Relaxed structures: Im-3m Nb(111) on Cmmm BiTi8O7(010)

4 cells of Nb(111) on 3 of BiTi8O7(010), with [1-21] along [100]; the film is strained by −3.0% and −3.4% in the plane and +5.2% along its normal. The learned potential PET-MAD placed the film on the substrate, for up to three pairs of terminations. DFT then relaxed up to 6 Å on each side of the interface, with the rest of the substrate held and the rest of the film rigid, and the same atoms of each slab alone.

The interface (Bi6Nb52O42Ti48), relaxed in r2SCAN+rVV10:
148
Lattice="0 7.7975 0 -9.0365 0 0 0 0 43.2" pbc="T T F"
O -7.529 2.413 7.449
O -4.517 2.413 7.449
O -1.504 2.413 7.449
O -7.527 5.392 7.449
O -4.515 5.392 7.449
O -1.502 5.392 7.449
Ti -9.034 1.487 8.262
Ti -6.021 1.487 8.262
Ti -3.009 1.487 8.262
Ti -9.032 6.32 8.262
Ti -6.02 6.32 8.262
Ti -3.008 6.32 8.262
O -7.528 0.005 8.357
O -4.516 0.005 8.357
O -1.504 0.005 8.357
Ti -7.528 3.904 8.661
Ti -4.516 3.904 8.661
Ti -1.504 3.904 8.661
Ti -7.53 0.005 10.345
Ti -4.518 0.005 10.345
Ti -1.505 0.005 10.345
O -7.528 3.905 10.694
O -4.516 3.905 10.694
O -1.504 3.905 10.694
Ti -9.033 2.479 10.807
Ti -6.02 2.479 10.807
Ti -3.008 2.479 10.807
Ti -9.031 5.33 10.807
Ti -6.019 5.33 10.807
Ti -3.007 5.33 10.807
O -7.527 1.419 11.709
O -4.514 1.419 11.709
O -1.502 1.419 11.709
O -7.526 6.388 11.71
O -4.514 6.388 11.71
O -1.501 6.388 11.71
O -6.024 0 13.714
O -3.012 0 13.714
O 0 0 13.714
Ti -7.53 1.369 13.714
Ti -4.518 1.369 13.714
Ti -1.506 1.369 13.714
Bi -6.024 3.899 13.714
Bi -3.012 3.899 13.714
Bi 0 3.899 13.714
Ti -7.53 6.428 13.714
Ti -4.518 6.428 13.714
Ti -1.506 6.428 13.714
O -7.53 1.374 15.724
O -4.518 1.374 15.724
O -1.506 1.374 15.724
O -7.53 6.423 15.724
O -4.518 6.423 15.724
O -1.506 6.423 15.724
Ti -6.024 2.465 16.582
Ti -3.012 2.465 16.582
Ti 0 2.465 16.582
Ti -6.024 5.332 16.582
Ti -3.012 5.332 16.582
Ti 0 5.332 16.582
O -7.53 3.899 16.682
O -4.518 3.899 16.682
O -1.506 3.899 16.682
Ti -7.53 0 17.143
Ti -4.518 0 17.143
Ti -1.506 0 17.143
Ti -7.533 3.891 18.682
Ti -4.516 3.908 18.682
Ti -1.504 3.914 18.696
O -1.523 0.001 19.132
O -7.558 7.789 19.093
O -4.474 7.794 19.105
Ti -6.024 1.452 19.211
Ti -3.003 1.456 19.226
Ti -0.003 1.451 19.234
Ti -6.019 6.333 19.203
Ti -0.019 6.337 19.248
Ti -2.999 6.33 19.27
O -7.544 2.5 20.073
O -4.489 2.506 20.061
O -1.508 2.515 20.097
O -7.559 5.281 20.063
O -4.488 5.294 20.088
O -1.507 5.287 20.136
Bi -6.057 7.751 21.701
O -6.011 3.904 21.879
Bi -8.995 7.763 22.016
Ti -4.597 2.542 22.114
Ti -1.475 2.586 22.14
O -8.99 3.896 22.086
O -3.023 3.89 22.083
Ti -7.43 2.485 22.199
Ti -7.448 5.21 22.158
Bi -3.089 0.019 22.29
Ti -4.568 5.243 22.253
Ti -1.49 5.306 22.391
Nb -8.608 3.937 24.234
Nb -3.312 3.969 24.23
Nb -5.742 0.248 24.406
Nb -1.249 0.608 24.474
Nb -5.873 2.86 25.009
Nb -8.164 6.703 24.964
Nb -3.502 6.642 25.06
Nb -1.411 2.867 25.616
Nb -5.868 5.401 25.896
Nb -8.001 1.518 26.121
Nb -3.668 1.483 26.191
Nb -1.317 5.509 26.151
Nb -5.821 0.17 27.153
Nb -1.295 0.223 27.215
Nb -3.662 4.148 27.212
Nb -8.084 4.151 27.176
Nb -5.86 2.814 28.102
Nb -8.071 6.687 28.105
Nb -3.59 6.673 28.133
Nb -1.33 2.791 28.275
Nb -8.06 1.489 29.182
Nb -3.612 1.482 29.194
Nb -5.846 5.393 29.153
Nb -1.319 5.399 29.217
Nb -5.842 0.192 30.164
Nb -1.323 0.192 30.164
Nb -8.101 4.09 30.164
Nb -3.583 4.09 30.164
Nb -5.844 2.79 31.146
Nb -1.326 2.79 31.146
Nb -8.103 6.688 31.146
Nb -3.585 6.688 31.146
Nb -8.107 1.489 32.157
Nb -3.588 1.489 32.157
Nb -5.848 5.388 32.157
Nb -1.329 5.388 32.157
Nb -5.847 0.191 33.111
Nb -1.329 0.191 33.111
Nb -8.106 4.09 33.111
Nb -3.588 4.09 33.111
Nb -5.842 2.79 34.222
Nb -1.324 2.79 34.222
Nb -8.102 6.688 34.222
Nb -3.583 6.688 34.222
Nb -8.104 1.488 35.082
Nb -3.585 1.488 35.082
Nb -5.845 5.387 35.082
Nb -1.326 5.387 35.082
Nb -5.853 0.187 35.847
Nb -1.334 0.187 35.847
Nb -8.112 4.086 35.847
Nb -3.593 4.086 35.847

The strained slab of Im-3m Nb(111) alone (Nb52), relaxed in r2SCAN+rVV10:
52
Lattice="0 7.7975 0 -9.0365 0 0 0 0 25.6" pbc="T T F"
Nb -5.832 0.054 7.103
Nb -1.313 0.056 7.104
Nb -8.088 3.953 7.103
Nb -3.571 3.955 7.103
Nb -5.83 2.667 7.908
Nb -1.312 2.668 7.908
Nb -8.09 6.566 7.908
Nb -3.571 6.566 7.908
Nb -8.089 1.392 8.76
Nb -3.571 1.392 8.759
Nb -5.83 5.291 8.76
Nb -1.312 5.29 8.76
Nb -5.831 0.075 9.844
Nb -1.312 0.075 9.844
Nb -8.089 3.974 9.844
Nb -3.571 3.974 9.844
Nb -5.831 2.674 10.781
Nb -1.312 2.675 10.781
Nb -8.09 6.573 10.781
Nb -3.572 6.573 10.78
Nb -8.089 1.367 11.825
Nb -3.571 1.367 11.824
Nb -5.83 5.266 11.825
Nb -1.312 5.266 11.825
Nb -5.83 0.051 12.803
Nb -1.312 0.051 12.803
Nb -8.089 3.95 12.803
Nb -3.571 3.95 12.803
Nb -5.832 2.649 13.786
Nb -1.314 2.649 13.786
Nb -8.091 6.548 13.786
Nb -3.573 6.548 13.786
Nb -8.095 1.349 14.796
Nb -3.576 1.349 14.796
Nb -5.836 5.247 14.796
Nb -1.317 5.247 14.796
Nb -5.835 0.05 15.751
Nb -1.317 0.05 15.751
Nb -8.094 3.949 15.751
Nb -3.576 3.949 15.751
Nb -5.83 2.649 16.862
Nb -1.312 2.649 16.862
Nb -8.09 6.548 16.862
Nb -3.571 6.548 16.862
Nb -8.092 1.348 17.722
Nb -3.573 1.348 17.722
Nb -5.832 5.247 17.722
Nb -1.314 5.247 17.722
Nb -5.84 0.047 18.487
Nb -1.322 0.047 18.487
Nb -8.1 3.945 18.487
Nb -3.581 3.945 18.487

The interface (Bi6Nb52O42Ti48), relaxed in r2SCAN+rVV10:
148
Lattice="0 7.7975 0 -9.0365 0 0 0 0 40.96" pbc="T T F"
Bi -9.033 7.787 6.548
Bi -6.021 7.787 6.548
Bi -3.009 7.787 6.548
O -6.027 3.889 6.718
O -3.015 3.889 6.718
O -0.003 3.889 6.718
Ti -7.531 2.537 6.989
Ti -4.519 2.537 6.989
Ti -1.507 2.537 6.989
Ti -7.535 5.237 6.993
Ti -4.523 5.237 6.993
Ti -1.51 5.237 6.993
O -7.529 2.519 8.882
O -4.517 2.519 8.882
O -1.505 2.519 8.882
O -7.532 5.274 8.885
O -4.519 5.274 8.885
O -1.507 5.274 8.885
Ti -6.026 1.415 9.735
Ti -3.013 1.415 9.735
Ti -0.001 1.415 9.735
Ti -6.025 6.378 9.738
Ti -3.013 6.378 9.738
Ti 0 6.378 9.738
O -7.533 7.796 9.815
O -4.52 7.796 9.815
O -1.508 7.796 9.815
Ti -7.531 3.896 10.3
Ti -4.519 3.896 10.3
Ti -1.507 3.896 10.3
Ti -7.53 0 11.815
Ti -4.518 0 11.815
Ti -1.506 0 11.815
O -7.53 3.899 12.276
O -4.518 3.899 12.276
O -1.506 3.899 12.276
Ti -6.024 2.465 12.376
Ti -3.012 2.465 12.376
Ti 0 2.465 12.376
Ti -6.024 5.332 12.376
Ti -3.012 5.332 12.376
Ti 0 5.332 12.376
O -7.53 1.374 13.234
O -4.518 1.374 13.234
O -1.506 1.374 13.234
O -7.53 6.423 13.234
O -4.518 6.423 13.234
O -1.506 6.423 13.234
O -6.024 0 15.243
O -3.012 0 15.243
O 0 0 15.243
Ti -7.53 1.369 15.243
Ti -4.518 1.369 15.243
Ti -1.506 1.369 15.243
Bi -6.024 3.899 15.243
Bi -3.012 3.899 15.243
Bi 0 3.899 15.243
Ti -7.53 6.428 15.243
Ti -4.518 6.428 15.243
Ti -1.506 6.428 15.243
O -4.518 1.364 17.233
O -4.518 6.429 17.233
O -7.531 1.346 17.268
O -1.505 1.346 17.268
O -7.538 6.459 17.272
O -1.498 6.459 17.272
Ti -6.031 2.454 18.087
Ti -3.005 2.454 18.087
Ti 0 2.452 18.117
O -4.518 3.901 18.114
Ti -6.039 5.333 18.077
Ti -2.997 5.333 18.077
Ti 0 5.331 18.099
O -7.533 3.888 18.169
O -1.504 3.888 18.169
Ti -4.518 7.793 18.633
Ti -7.551 0.009 18.725
Ti -1.486 0.009 18.725
Ti -4.518 3.904 20.072
Ti -7.561 3.912 20.16
Ti -1.475 3.913 20.16
O -4.518 7.77 20.62
Ti -6.014 1.425 20.737
Ti -3.022 1.425 20.737
Ti -5.979 6.285 20.707
Ti -3.058 6.285 20.707
Ti 0 6.305 20.754
O -7.525 7.784 20.819
O -1.512 7.784 20.819
Ti 0 1.532 21.087
O -4.518 2.529 21.392
O -4.518 5.21 21.636
O -7.352 2.612 21.719
O -1.684 2.613 21.719
O -7.541 5.337 21.655
O -1.495 5.338 21.655
Nb 0 3.699 22.576
Nb -7.128 7.329 23.003
Nb -1.908 7.329 23.003
Nb -4.518 3.476 23.189
Nb -4.518 6.111 23.686
Nb -6.841 2.215 23.789
Nb -2.194 2.215 23.789
Nb 0 6.017 24.089
Nb -4.518 0.848 24.731
Nb 0 0.997 24.812
Nb -6.715 4.808 24.859
Nb -2.32 4.808 24.859
Nb 0.001 3.513 25.816
Nb -4.518 3.471 25.897
Nb -6.759 7.449 25.852
Nb -2.276 7.449 25.851
Nb -6.8 2.218 26.829
Nb -2.236 2.218 26.829
Nb -4.518 6.152 26.826
Nb 0 6.101 26.855
Nb -4.518 0.91 27.863
Nb 0.001 0.935 27.884
Nb -6.758 4.81 27.866
Nb -2.278 4.81 27.866
Nb -9.035 3.522 28.837
Nb -4.517 3.522 28.837
Nb -6.776 7.421 28.837
Nb -2.258 7.421 28.837
Nb -6.778 2.221 29.82
Nb -2.26 2.221 29.82
Nb -4.519 6.12 29.82
Nb -0.001 6.12 29.82
Nb -4.523 0.921 30.83
Nb -0.004 0.921 30.83
Nb -6.782 4.82 30.83
Nb -2.264 4.82 30.83
Nb -4.522 3.522 31.785
Nb -0.004 3.522 31.785
Nb -6.781 7.42 31.785
Nb -2.263 7.42 31.785
Nb -6.777 2.221 32.895
Nb -2.259 2.221 32.895
Nb -4.518 6.12 32.895
Nb 0.001 6.12 32.895
Nb -4.52 0.92 33.755
Nb -0.001 0.92 33.755
Nb -6.779 4.819 33.755
Nb -2.26 4.819 33.755
Nb -4.528 3.518 34.521
Nb -0.009 3.518 34.521
Nb -6.787 7.417 34.521
Nb -2.269 7.417 34.521
